Relaxed structures: ZrSeS on HfSeS

In the stack, the two sheets are strained by up to about 3% to share a cell.

The stack (Hf7S14Se14Zr7), relaxed in r2SCAN+rVV10:
42
Lattice="9.8223 0 0 4.9112 8.5064 0 0 0 23.3022" pbc="T T F"
Se 2.105 0.405 7.011
Se 8.419 1.62 7.011
Se 4.911 2.835 7.011
Se 11.226 4.05 7.012
Se 7.716 5.266 7.011
Se 4.21 6.482 7.011
Se 10.524 7.697 7.012
Hf 0 0 8.608
Hf 6.315 1.215 8.608
Hf 2.806 2.43 8.608
Hf 9.12 3.645 8.607
Hf 5.613 4.861 8.608
Hf 11.928 6.076 8.607
Hf 8.418 7.292 8.608
S 4.21 0.81 9.984
S 10.526 2.025 9.98
S 7.016 3.239 9.982
S 3.508 4.458 9.979
S 9.82 5.67 9.971
S 6.314 6.886 9.986
S 12.628 8.102 9.983
S 5.925 0.98 13.281
S 9.427 2.195 13.288
S 3.113 3.408 13.288
S 6.625 4.629 13.284
S 10.135 5.843 13.297
S 13.643 7.054 13.281
S 7.326 8.272 13.28
Zr 0.31 0.169 14.683
Zr 3.818 1.385 14.683
Zr 7.326 2.599 14.682
Zr 10.833 3.816 14.684
Zr 4.52 5.032 14.682
Zr 8.027 6.246 14.683
Zr 11.535 7.462 14.682
Se 8.027 0.574 16.312
Se 1.713 1.79 16.312
Se 5.221 3.006 16.312
Se 8.728 4.22 16.312
Se 12.238 5.436 16.312
Se 5.923 6.651 16.312
Se 9.431 7.868 16.311
